Relaxed structures: amorphous Si52La40Zr8 oxide

A learned potential made each cell by melting and quenching, and DFT then relaxed it at 0 K.

A cell of the glass, with its volume free (La14O63Si18Zr3), relaxed in r2SCAN+rVV10:
98
Lattice="11.164 0 0 0 11.164 0 0 0 11.164" pbc="T T T"
O 8.099 8.978 0.036
O 2.454 4.755 0.2
Si 7.564 7.409 0.199
O 1.449 2.531 0.319
Si 9.314 2.765 0.327
O 10.101 4.205 0.283
Zr 1.321 7.926 0.25
O 8.781 6.42 0.562
O 3.462 0.257 0.651
O 7.783 3.024 0.782
O 0.23 6.261 0.836
La 0.816 0.429 0.858
O 3.195 7.03 1.06
O 5.8 1.247 1.232
Si 4.22 1.595 1.194
La 5.967 9.906 1.348
O 6.51 7.415 1.396
O 10.143 2.007 1.492
La 0.634 4.104 2.116
O 1.533 8.99 2.082
O 3.526 2.173 2.511
O 10.394 9.953 2.843
O 7.792 9.263 2.95
La 7.207 2.118 2.997
O 7.615 4.756 3.087
O 4.98 8.776 3.264
Si 0.799 9.796 3.29
O 1.378 0.101 3.539
O 10.26 4.95 3.546
La 3.019 7.393 3.606
O 5.686 0.123 3.707
La 6.949 6.984 3.671
Si 9.015 9.896 3.744
O 1.794 5.457 3.776
O 4.824 5.822 3.867
Si 8.841 4.562 4.138
O 5.606 3.224 4.344
Si 5.28 9.908 4.418
O 8.747 0.149 4.464
O 1.019 3.034 4.479
O 0.889 8.706 4.527
La 3.476 1.431 4.736
O 8.78 2.975 4.65
Si 4.796 4.532 4.843
O 9.4 8.74 4.944
Si 1.673 4.423 5.034
O 3.276 3.992 5.259
O 3.902 10.157 5.284
O 8.387 5.458 5.439
O 6.193 9.104 5.529
La 10.639 1.561 5.581
Si 10.892 8.865 5.685
O 3.386 7.421 6.07
O 10.906 10.408 6.176
O 5.293 4.943 6.334
O 5.314 1.599 6.405
O 1.192 5.046 6.439
La 7.13 3.373 6.607
O 2.117 1.634 6.812
O 11.111 7.944 6.949
Zr 4.405 8.894 6.942
La 7.986 9.985 7.008
La 9.971 5.845 7.291
O 8.334 1.185 7.436
O 9.508 3.422 7.505
La 3.374 5.687 7.614
O 7.977 7.513 7.558
Si 5.446 1.065 7.908
O 5.348 7.323 7.928
O 5.798 10.628 7.948
O 10.821 1.209 7.999
O 2.976 9.585 8.118
Si 9.462 2.003 8.335
O 7.059 5.095 8.333
Si 2.436 1.715 8.365
Si 6.828 6.731 8.369
La 0.479 10.118 8.468
O 3.971 1.077 8.673
O 6.233 2.235 8.743
O 9.253 9.754 8.884
O 2.518 3.253 9.047
O 1.745 0.74 9.457
O 10.243 5.909 9.49
O 2.349 6.9 9.841
O 9.192 2.254 9.931
Zr 3.556 10.448 9.91
O 6.908 6.943 9.991
O 4.529 5.439 10.068
La 6.325 3.882 10.312
Si 9.476 9.514 10.473
O 10.667 8.406 10.599
O 4.993 9.401 10.586
O 1.802 9.683 10.587
Si 2.608 3.289 10.705
Si 3.317 6.091 10.897
O 10.087 10.872 11.042
O 4.108 2.738 11.117
Si 10.131 5.802 11.062

A cell of the glass, with its volume free (La14O65Si19Zr3), relaxed in r2SCAN+rVV10:
101
Lattice="11.3002 0 0 0 11.3002 0 0 0 11.3002" pbc="T T T"
O 7.344 5.508 0.016
O 5.749 3.349 0.067
Si 2.035 11.285 0.11
O 8.414 1.639 0.173
O 3.434 10.5 0.167
O 0.918 5.532 0.258
O 0.659 10.377 0.309
Si 2.412 5.054 0.632
O 2.48 3.421 0.657
O 9.016 7.49 0.94
O 11.26 2.749 1.279
O 1.915 0.93 1.438
O 7.407 10.859 1.637
Si 1.487 2.512 1.675
La 4.449 7.558 1.789
Zr 7.674 6.167 1.897
O 4.948 1.393 2.012
O 2.848 5.62 2.063
O 6.855 8.081 2.157
O 5.76 5.733 2.321
La 11.062 8.085 2.347
La 8.518 1.956 2.453
La 4.574 3.65 2.515
O 2.465 8.814 2.498
Si 6.873 9.681 2.56
O 5.268 9.751 2.86
O 8.339 4.445 3.005
La 3.528 11.225 3.004
O 2.162 2.797 3.104
O 10.356 1.049 3.306
O 9.256 6.727 3.383
O 11.188 9.832 3.613
Si 2.504 8.147 4.01
O 7.727 9.625 4.014
O 1.195 7.198 4.061
O 3.992 7.495 4.123
Si 8.959 5.37 4.272
Si 10.876 11.242 4.299
La 1.315 4.765 4.357
O 7.573 0.94 4.524
O 5.678 3.33 4.609
O 3.491 4.552 4.8
O 10.242 4.766 4.978
O 2.493 9.422 5.055
Si 8.097 10.827 5.099
O 0.922 0.297 5.225
O 4.393 11.18 5.237
O 7.771 5.707 5.329
La 6.086 7.944 5.353
O 0.516 2.816 5.455
O 9.711 10.89 5.458
Si 4.832 4.354 5.604
O 5.42 5.834 6.02
Si 1.359 1.641 6.118
Si 3.576 10.087 6.107
La 5.84 1.492 6.191
O 2.944 1.934 6.413
O 7.261 10.451 6.431
O 1.306 5.081 6.775
O 4.618 9.049 6.791
O 7.932 3.239 6.909
O 1.565 7.739 7.001
O 5.245 3.681 7.06
La 0.444 9.629 7.091
La 10.59 3.796 7.196
Zr 7.003 5.127 7.188
O 9.594 8.474 7.278
O 2.694 10.67 7.329
O 7.137 7.32 7.481
O 0.812 1.483 7.659
Si 1.736 6.322 7.702
O 9.042 5.721 7.79
Si 8.724 7.301 7.926
O 3.294 6.203 8.288
Si 7.945 2.495 8.384
O 6.946 1.247 8.476
Zr 2.787 1.807 8.537
O 9.45 1.996 8.555
La 8.005 10.282 8.669
O 0.764 6.229 9.031
O 4.315 0.74 9.06
O 3.253 3.664 9.143
La 3.988 9.693 9.143
O 7.505 3.782 9.307
Si 3.887 5.117 9.334
O 1.467 9.345 9.328
O 5.533 5.242 9.362
O 8.622 7.808 9.533
O 10.349 10.437 9.48
O 0.089 3.735 9.611
O 6.176 10.057 9.905
Si 0.132 5.238 10.142
O 1.741 0.965 10.162
Si 0.186 9.571 10.25
La 10.552 1.652 10.539
Si 6.521 4.422 10.47
O 9.94 5.75 10.483
Si 9.537 7.281 10.757
O 3.498 5.665 10.864
O 10.917 8.179 10.872
La 6.005 0.851 11.223

A cell of the glass, with its volume free (La14O63Si18Zr3), relaxed in r2SCAN+rVV10:
98
Lattice="11.0441 0 0 0 11.0441 0 0 0 11.0441" pbc="T T T"
O 6.957 5.575 0.355
La 1.584 10.761 0.403
O 10.879 2.068 0.535
O 9.792 10.66 0.575
O 2.608 1.925 0.655
O 4.662 7.089 0.746
O 8.848 7.638 0.717
O 10.801 5.424 1.09
Zr 6.827 7.421 1.15
O 4.985 0.931 1.212
O 8.794 3.731 1.208
O 4.585 3.634 1.43
O 7.339 10.889 1.374
Si 3.909 2.149 1.573
Si 9.92 2.691 1.648
Si 8.869 11.032 1.881
O 1.93 4.727 2.137
Si 5.971 0.09 2.216
La 6.786 3.712 2.305
O 9.171 1.518 2.482
Si 0.375 4.931 2.466
O 1.403 9.54 2.507
O 6.009 5.943 2.68
La 10.103 8.222 2.806
O 10.821 3.418 2.85
O 5.45 9.844 2.956
O 7.793 7.543 3.096
O 3.581 1.892 3.166
La 3.753 5.716 3.16
O 9.179 10.163 3.169
O 6.469 1.289 3.279
O 3.452 7.991 3.587
O 10.917 5.9 3.697
Si 2.205 9.015 3.825
Si 7.005 6.392 3.927
O 7.775 4.98 4.208
O 4.738 3.867 4.529
O 1.064 7.984 4.504
Si 4.012 2.406 4.657
Si 6.627 1.072 4.913
O 2.043 5.427 4.916
O 2.697 10.074 4.95
La 10.236 2.356 5.045
Si 0.831 6.451 4.958
O 6.055 6.872 5.116
La 5.064 9.019 5.2
O 7.786 2.115 5.342
O 9.547 8.398 5.323
O 5.097 1.391 5.405
O 6.932 10.63 5.422
O 2.722 2.333 5.622
O 10.908 0.42 5.765
O 11.039 6.431 6.345
La 7.067 4.319 6.439
Si 9.766 7.447 6.596
La 8.958 10.398 6.665
O 9.445 3.928 6.758
O 8.377 6.563 6.785
La 1.967 0.368 6.869
O 3.361 6.78 6.878
La 2.699 4.45 6.979
O 0.734 2.926 7.17
O 4.879 3.469 7.495
O 3.866 9.39 7.477
O 6.777 8.719 7.555
Si 10.304 3.086 7.84
Si 7.242 7.194 7.835
O 9.552 1.608 7.865
O 6.107 6.061 7.852
Si 3.277 7.941 7.945
O 9.862 8.436 7.892
O 6.482 1.415 8.236
O 3.807 1.032 8.401
Si 4.932 2.136 8.388
O 1.772 8.153 8.557
O 7.487 3.898 8.949
O 8.672 10.528 9.127
O 8.072 7.098 9.244
La 5.555 10.054 9.217
O 3.037 4.551 9.323
O 4.213 7.589 9.316
O 0.684 0.377 9.404
O 10.414 3.375 9.433
Si 7.063 2.436 9.476
O 0.296 6.046 9.516
Zr 9.903 1.046 9.849
La 5.215 5.18 9.809
Si 0.979 7.459 9.825
O 5.439 2.663 9.931
Zr 9.032 8.775 10
La 9.136 5.287 10.414
O 8.02 1.791 10.538
O 0.018 8.602 10.463
O 6.753 8.833 10.695
La 1.49 3.995 10.755
Si 3.65 7.931 10.867
O 3.606 9.544 10.88
O 2.175 7.234 10.978

A cell of the glass, with its volume free (La14O63Si18Zr3), relaxed in r2SCAN+rVV10:
98
Lattice="11.1314 0 0 0 11.1314 0 0 0 11.1314" pbc="T T T"
O 2.236 2.684 0.094
O 4.92 3.324 0.126
O 9.612 0.874 0.357
O 1.471 0.122 0.477
O 5.035 7.016 0.612
Si 3.453 3.409 0.822
O 9.192 9.522 0.819
Zr 0.328 1.625 0.888
O 3.15 5.012 0.944
Si 9.704 4.244 1.2
O 6.25 1.128 1.388
Zr 6.554 3.002 1.524
O 8.513 3.232 1.478
Si 4.393 5.899 1.546
La 0.313 9.425 1.475
O 1.14 7.056 1.576
O 11.076 3.574 1.805
O 9.511 5.717 1.835
La 7.353 6.943 1.91
O 6.364 9.156 1.975
O 5.562 4.973 2.217
O 3.656 2.735 2.303
O 10.7 0.353 2.628
La 7.601 11.034 2.587
O 3.607 6.748 2.742
Si 2.054 7.334 2.868
O 2.266 8.962 2.979
O 1.423 1.795 3.379
O 7.306 2.267 3.509
Si 2.769 2.69 3.677
La 4.631 9.14 3.658
O 10.745 8.777 3.837
O 5.462 0.158 3.936
Si 0.027 1.124 3.977
La 11.057 4.969 4.001
O 2.306 4.152 4.113
O 9.999 2.267 4.203
O 1.521 6.698 4.238
O 6.01 6.954 4.166
O 8.219 8.261 4.185
Si 8.441 2.702 4.554
O 3.724 2.047 4.803
O 8.539 4.277 4.812
Si 9.711 8.2 4.944
La 3.853 5.759 5.091
Si 4.591 0.711 5.178
Si 6.954 7.79 5.191
O 0.268 0.325 5.34
O 10.031 6.659 5.349
O 3.508 7.957 5.311
La 1.396 9.219 5.459
O 3.585 10.644 5.645
O 6.162 9.112 5.658
O 8.161 1.813 5.955
O 11.114 4.144 6.206
O 9.764 9.146 6.289
O 5.545 1.187 6.41
O 7.572 7.057 6.474
Si 6.902 1.799 7.018
La 8.822 5.085 6.975
O 2.425 4.809 7.064
Si 1.12 3.841 7.292
O 4.419 6.336 7.348
La 4.378 8.788 7.329
O 1.443 2.285 7.544
La 10.479 0.817 7.601
O 6.669 3.292 7.587
O 1.832 8.458 7.628
O 7.371 0.793 8.227
La 8.3 8.66 8.214
O 9.481 3.023 8.327
Si 3.434 5.435 8.256
O 1.14 10.777 8.508
O 6.937 5.694 8.716
O 6.151 9.003 8.727
O 0.51 4.413 8.765
O 4.163 4.11 8.865
Si 1.688 9.3 9.014
O 9.292 6.452 9.221
O 9.585 10.38 9.299
O 2.658 6.249 9.385
La 2.71 1.141 9.456
Si 10.537 3.38 9.466
Zr 6.071 4.006 9.46
O 3.226 9.651 9.519
O 5.091 0.627 9.695
Si 6.664 0.923 9.744
O 0.137 2.025 9.935
Si 7.842 6.213 9.989
O 0.794 8.592 10.176
O 7.074 2.405 10.271
La 0.742 6.295 10.463
O 7.4 10.844 10.598
O 10.077 4.319 10.717
O 7.513 7.646 10.667
La 5.407 9.204 10.803
Si 9.05 10.664 10.8
O 7.323 5.064 11.053

A cell of the glass, with its volume free (La14O63Si18Zr3), relaxed in r2SCAN+rVV10:
98
Lattice="11.1704 0 0 0 11.1704 0 0 0 11.1704" pbc="T T T"
O 11.047 5.316 0.044
O 2.657 5.258 0.131
Si 0.301 8.585 0.082
O 2.672 1.095 0.462
O 9.295 2.847 0.527
O 1.465 7.466 0.457
O 11.162 1.022 0.57
O 6.477 2.645 0.637
Si 9.622 1.318 0.906
La 3.614 3.244 0.932
Si 6.744 4.23 1.166
O 6.209 7.583 1.346
O 5.246 4.872 1.358
La 3.89 7.051 1.385
O 10.862 9.065 1.552
O 3.399 9.513 1.834
La 7.014 10.978 1.774
O 1.536 3.629 2.027
La 1.399 10.984 2.047
La 10.097 4.68 2.091
O 9.38 6.923 2.168
O 9.137 0.802 2.32
O 7.638 4.601 2.48
O 8.315 9.209 2.535
Si 9.722 8.44 2.578
O 4.62 0.637 2.76
Si 4.196 10.189 3.059
La 7.197 6.93 3.316
Si 1.205 2.961 3.437
O 5.689 9.61 3.356
O 6.902 1.597 3.559
O 1.998 1.59 3.699
O 10.79 2.865 3.662
O 4.856 6.957 3.681
Si 5.372 1.515 4.011
O 4.467 2.913 3.962
O 11.112 5.625 3.963
O 10.314 8.541 4.099
O 2.418 6.637 4.234
O 0.007 11.048 4.159
O 3.276 10.15 4.382
La 9.124 1.457 4.586
O 1.977 4.049 4.573
Si 1.216 5.695 4.851
Si 3.914 6.598 4.925
Si 3.565 3.622 5.114
Si 10.452 9.867 5.053
O 5.279 0.772 5.437
O 4.162 5.067 5.434
O 7.289 7.869 5.57
O 9.063 10.525 5.57
La 5.428 9.528 5.704
La 1.81 0.44 5.849
O 7.909 5.363 6.173
O 4.166 7.531 6.22
O 0.41 9.572 6.203
O 3.222 2.724 6.397
O 6.328 3.197 6.443
O 1.203 5.902 6.439
O 8.963 2.98 6.556
O 0.195 2.035 6.78
Si 7.748 6.898 6.787
Si 7.645 3.935 6.927
O 3.607 10.836 7.173
Si 10.236 2.815 7.634
O 9.134 7.291 7.566
La 5.084 1.785 7.704
O 6.537 6.785 7.867
La 0.356 7.967 7.867
La 1.927 4.217 8.099
O 10.683 4.232 8.25
O 5.507 9.47 8.173
Zr 4.592 7.021 8.34
O 3.923 5.259 8.356
Si 3.937 9.918 8.475
O 7.764 4.012 8.562
O 3.039 8.578 8.55
O 10.122 10.125 8.672
O 9.723 1.911 8.927
O 1.578 0.953 9.06
O 6.875 1.228 9.074
La 7.818 10.049 9.118
O 1.313 6.225 9.229
O 3.577 2.48 9.634
Zr 10.963 0.32 9.713
La 9.107 5.971 9.712
O 3.908 10.984 9.705
Si 2.889 1.044 10.041
Zr 7.866 2.613 10.117
O 7.702 7.828 10.188
O 10.508 7.901 10.188
O 4.98 7.516 10.349
O 0.936 9.963 10.724
Si 1.288 5.991 10.83
O 8.784 0.462 10.915
O 7.598 4.728 11.019
Si 6.357 8.148 11.012
O 6.384 9.789 11.021
